Relaxed structures from a DFT study of these cases:
- HfCl4 adsorbed on dried amorphous SiO2, with strained, exposed Si and 1.4 free OH per nm²
- the reaction HfCl4 → HfCl3* + Cl* (opening one of the surface's Si-O bonds) on dried amorphous SiO2, with strained, exposed Si and 1.4 free OH per nm²
- the reaction O-H* + HfCl4 → O-HfCl3* + HCl on dried amorphous SiO2, with strained, exposed Si and 1.4 free OH per nm²
- the reaction HfCl4 → HfCl3* + Cl* on dried amorphous SiO2, with strained, exposed Si and 1.4 free OH per nm²

They can include metastable forms and reference structures, such as a clean host or a free molecule. Learned potentials proposed many of the starting structures, and made any amorphous part.

A slab (Cl4H8HfO58Si29), relaxed in r2SCAN+rVV10 with the first 34 atoms held:
100
Lattice="12.0481 0 0 -0.1842 12.0409 0 0 0 27.5" pbc="T T F"
H 6.495 8.504 6
H 1.397 2.37 6.221
H 5.891 4.253 6.189
H 11.44 11.547 6.235
O 0.269 11.591 6.618
O 0.771 2.226 6.933
O 8.161 3.645 7.092
H 10.633 4.226 7.212
Si 6.606 3.958 7.436
Si 6.571 8.685 7.449
Si 0.771 0.764 7.654
O 7.192 10.182 7.743
H 2.94 4.14 7.884
Si 9.444 3.98 8.027
O 5.941 2.668 8.148
O 7.549 7.546 8.092
O 5.076 8.57 8.086
O 2.237 0.405 8.21
O 6.488 5.182 8.481
O 9.145 0.083 8.704
O 11.695 0.874 8.784
O 9.067 5.368 8.81
O 3.884 10.753 8.875
O 9.703 2.679 8.951
Si 7.654 6.183 8.968
Si 7.948 10.878 9
Si 3.326 0.06 9.347
Si 10.2 1.178 9.301
Si 4.285 9.267 9.312
O 8.806 9.659 9.647
O 2.968 8.441 9.835
O 6.863 11.426 10.101
O 5.329 9.28 10.562
O 2.308 11.819 10.685
Si 2.973 4.294 9.357
O 3.058 5.886 9.53
Si 5.34 2.509 9.636
O 4.485 1.143 9.652
O 4.333 3.701 10.003
O 1.743 3.639 10.21
O 7.392 6.402 10.553
Si 2.859 7.044 10.61
O 6.59 2.659 10.651
O 10.467 1.075 10.868
O 1.407 6.809 11.293
Si 9.114 9.532 11.276
O 9.178 3.247 11.539
O 4.098 7.13 11.666
O 10.53 10.165 11.73
Si 7.072 11.627 11.68
O 8.117 0.941 11.839
Si 7.741 2.519 11.753
Si 1.372 3.322 11.772
O 9.015 7.999 11.785
Si 10.46 2.292 11.924
O 11.813 3.153 11.887
Si 7.738 7.017 12.005
Si 5.05 8.425 11.958
O 7.957 10.34 12.083
Si 2.032 0.294 12.163
O 2.098 1.933 12.231
O 6.456 7.869 12.53
O 0.314 11.914 12.498
O 5.797 11.931 12.642
O 1.782 4.631 12.68
Si 1.213 6.17 12.776
O 4.326 9.39 13.024
Si 11.346 10.756 13.013
O 8.078 5.902 13.142
O 7.245 2.968 13.198
O 10.204 1.581 13.331
O 2.826 11.632 13.25
O 11.75 6.119 13.373
O 0.234 9.551 13.557
O 1.949 7.306 13.706
Si 3.616 10.443 14.032
O 10.265 11.318 14.149
Si 9.341 0.51 14.237
Si 6.264 0.084 14.277
O 7.698 11.712 14.31
Cl 4.782 5.165 14.36
Si 1.212 8.587 14.43
Si 8.326 5.638 14.727
Si 7.552 2.627 14.756
O 2.477 9.568 14.874
O 4.849 11.2 14.861
O 6.265 1.578 14.99
Si 11.427 6.362 14.972
O 9.799 6.201 15.109
O 8.83 1.728 15.259
O 7.894 4.158 15.271
O 0.096 7.804 15.383
O 7.261 6.595 15.597
H 7.479 7.532 15.691
O -0.014 5.193 15.901
H 0.849 5.344 16.302
Hf 5.126 6.281 16.379
Cl 5.45 8.607 16.626
Cl 2.877 6.365 17.072
Cl 5.98 4.919 18.039

A slab (H8O58Si29), relaxed in r2SCAN+rVV10 with the first 34 atoms held:
95
Lattice="12.0481 0 0 -0.1842 12.0409 0 0 0 27.5" pbc="T T F"
H 6.495 8.504 6
H 1.397 2.37 6.221
H 5.891 4.253 6.189
H 11.44 11.547 6.236
O 0.269 11.59 6.618
O 0.771 2.226 6.933
O 8.161 3.645 7.092
H 10.634 4.226 7.212
Si 6.606 3.958 7.436
Si 6.571 8.685 7.449
Si 0.771 0.764 7.654
O 7.192 10.182 7.744
H 2.94 4.14 7.884
Si 9.444 3.98 8.027
O 5.941 2.668 8.148
O 7.549 7.546 8.092
O 5.076 8.57 8.086
O 2.237 0.405 8.21
O 6.488 5.182 8.481
O 9.145 0.083 8.704
O 11.695 0.874 8.784
O 9.067 5.368 8.81
O 3.884 10.753 8.875
O 9.703 2.679 8.951
Si 7.654 6.183 8.968
Si 7.948 10.878 9
Si 3.326 0.06 9.346
Si 10.2 1.178 9.301
Si 4.285 9.267 9.312
O 8.806 9.659 9.647
O 2.968 8.441 9.835
O 6.863 11.426 10.101
O 5.329 9.28 10.562
O 2.308 11.819 10.685
Si 3.057 4.285 9.36
O 3.137 5.879 9.518
O 4.478 1.136 9.641
Si 5.375 2.462 9.633
O 4.421 3.692 10.027
O 1.829 3.622 10.202
O 7.364 6.404 10.544
O 6.685 2.4 10.584
Si 2.869 7.03 10.593
O 10.393 1.056 10.875
O 1.401 6.758 11.228
Si 9.115 9.493 11.258
O 9.153 3.201 11.591
O 10.555 10.104 11.626
O 11.815 3.171 11.746
Si 1.381 3.317 11.74
O 4.088 7.116 11.669
Si 7.048 11.573 11.704
Si 7.725 2.481 11.792
O 9 7.969 11.775
Si 10.489 2.289 11.926
Si 7.706 7.007 12.005
Si 5.027 8.423 11.958
O 7.967 10.312 12.077
Si 1.993 0.281 12.152
O 8.144 0.88 12.153
O 2.061 1.92 12.236
O 0.272 11.893 12.436
O 6.439 7.89 12.522
O 5.738 11.873 12.607
O 1.754 4.619 12.669
Si 1.161 6.155 12.723
Si 11.274 10.754 12.937
O 4.258 9.375 13.001
O 7.014 3.07 13.079
O 8.015 5.885 13.123
O 11.687 6.091 13.289
O 2.76 11.615 13.256
O 10.349 1.608 13.35
O 1.867 7.318 13.636
O 0.136 9.576 13.581
O 10.072 11.31 13.923
Si 9.173 0.546 13.973
Si 3.535 10.407 14.02
Si 6.177 0.042 14.265
Si 1.116 8.567 14.396
O 7.58 11.656 14.374
Si 7.341 2.695 14.636
Si 8.179 5.685 14.743
O 6.105 1.586 14.873
O 8.66 1.81 14.948
Si 11.35 6.301 14.894
O 2.396 9.53 14.856
O 4.773 11.144 14.855
O 9.744 6.07 15.072
O 7.662 4.189 15.227
O 0.011 7.74 15.324
H 7.368 7.62 15.533
O 7.211 6.675 15.575
O 0.076 5.204 15.802
H 11.728 4.335 15.887
